Relaxed crystal structures

Gd3SiSe2 (Immm), relaxed in r2SCAN+rVV10:
{"group": "Immm", "cell": {"a": 4.128, "b": 5.818, "c": 12.45}, "sites": [["Gd", "2a", 0, 0, 0], ["Gd", "4i", 0, 0, 0.3416], ["Si", "2d", 0.5, 0, 0.5], ["Se", "4j", 0.5, 0, 0.1688]]}

GdPtCu4 (F-43m), relaxed in r2SCAN+rVV10:
{"group": "F-43m", "cell": {"a": 6.992}, "sites": [["Gd", "4a", 0, 0, 0], ["Pt", "4c", 0.25, 0.25, 0.25], ["Cu", "16e", 0.624, 0.624, 0.624]]}

GdPtCu4 (F-43m), relaxed in PBE:
{"group": "F-43m", "cell": {"a": 7.1}, "sites": [["Gd", "4a", 0, 0, 0], ["Pt", "4c", 0.25, 0.25, 0.25], ["Cu", "16e", 0.624, 0.624, 0.624]]}

GdMgNi3Pt (R3m), relaxed in r2SCAN+rVV10:
{"group": "R3m", "cell": {"a": 4.948, "c": 12.667}, "sites": [["Gd", "3a", 0, 0, 0], ["Mg", "3a", 0, 0, 0.2438], ["Pt", "3a", 0, 0, 0.6217], ["Ni", "9b", 0.1654, 0.8346, 0.4572]]}

GdMgPtPb (F-43m), relaxed in r2SCAN+rVV10:
{"group": "F-43m", "cell": {"a": 7.005}, "sites": [["Gd", "4a", 0, 0, 0], ["Pb", "4b", 0.5, 0.5, 0.5], ["Pt", "4c", 0.25, 0.25, 0.25], ["Mg", "4d", 0.75, 0.75, 0.75]]}

GdPtCu3Zn (R3m), relaxed in r2SCAN+rVV10:
{"group": "R3m", "cell": {"a": 4.958, "c": 12.303}, "sites": [["Gd", "3a", 0, 0, 0], ["Pt", "3a", 0, 0, 0.2515], ["Zn", "3a", 0, 0, 0.62], ["Cu", "9b", 0.1655, 0.8345, 0.4567]]}

GdPt2Cu3 (R3m), relaxed in r2SCAN+rVV10:
{"group": "R3m", "cell": {"a": 4.961, "c": 12.808}, "sites": [["Gd", "3a", 0, 0, 0], ["Pt", "3a", 0, 0, 0.2297], ["Pt", "3a", 0, 0, 0.6307], ["Cu", "9b", 0.1659, 0.8341, 0.4645]]}

GdPtCu2Zn2 (C2221), relaxed in r2SCAN+rVV10:
{"group": "C222_1", "cell": {"a": 7.065, "b": 7.108, "c": 7.112}, "sites": [["Gd", "4a", 0.7571, 0, 0], ["Pt", "4b", 0, 0.2544, 0.25], ["Cu", "8c", 0.3762, 0.6242, 0.6238], ["Zn", "8c", 0.1318, 0.625, 0.3758]]}

GdNiPtZn3 (R3m), relaxed in r2SCAN+rVV10:
{"group": "R3m", "cell": {"a": 5.118, "c": 11.896}, "sites": [["Gd", "3a", 0, 0, 0], ["Pt", "3a", 0, 0, 0.2498], ["Ni", "3a", 0, 0, 0.6244], ["Zn", "9b", 0.1637, 0.8363, 0.4571]]}

GdPtCuZn3 (R3m), relaxed in r2SCAN+rVV10:
{"group": "R3m", "cell": {"a": 5.082, "c": 12.22}, "sites": [["Gd", "3a", 0, 0, 0], ["Pt", "3a", 0, 0, 0.251], ["Cu", "3a", 0, 0, 0.626], ["Zn", "9b", 0.1639, 0.8361, 0.4592]]}

Gd2Pt2Cu3Zn5 (R3m), relaxed in r2SCAN+rVV10:
{"group": "R3m", "cell": {"a": 5.039, "c": 24.722}, "sites": [["Gd", "3a", 0, 0, 0], ["Gd", "3a", 0, 0, 0.4893], ["Pt", "3a", 0, 0, 0.1254], ["Pt", "3a", 0, 0, 0.6151], ["Zn", "3a", 0, 0, 0.3085], ["Zn", "3a", 0, 0, 0.8027], ["Zn", "9b", 0.8339, 0.1661, 0.2242], ["Cu", "9b", 0.8356, 0.1644, 0.7227]]}

GdPtCu2Zn2 (Imm2), relaxed in r2SCAN+rVV10:
{"group": "Imm2", "cell": {"a": 5.006, "b": 5.06, "c": 7.048}, "sites": [["Gd", "2a", 0, 0, 0], ["Pt", "2b", 0, 0.5, 0.7477], ["Cu", "4c", 0.2498, 0, 0.6268], ["Zn", "4d", 0, 0.2457, 0.3807]]}

GdPtCu2Zn2 (Amm2), relaxed in r2SCAN+rVV10:
{"group": "Amm2", "cell": {"a": 4.211, "b": 5.161, "c": 8.822}, "sites": [["Gd", "2a", 0, 0, 0], ["Pt", "2a", 0, 0, 0.3338], ["Cu", "2a", 0, 0, 0.6637], ["Cu", "2b", 0.5, 0, 0.5062], ["Zn", "4e", 0.5, 0.2542, 0.2514]]}

GdPtCu2Zn2 (Cm), relaxed in r2SCAN+rVV10:
{"group": "Cm", "cell": {"a": 8.68, "b": 5.073, "c": 5.114, "beta": 123.83}, "sites": [["Gd", "2a", 0, 0, 0], ["Zn", "2a", 0.249, 0, 0.7397], ["Pt", "2a", 0.6216, 0, 0.8765], ["Zn", "2a", 0.6222, 0, 0.382], ["Cu", "4b", 0.3736, 0.2485, 0.3817]]}
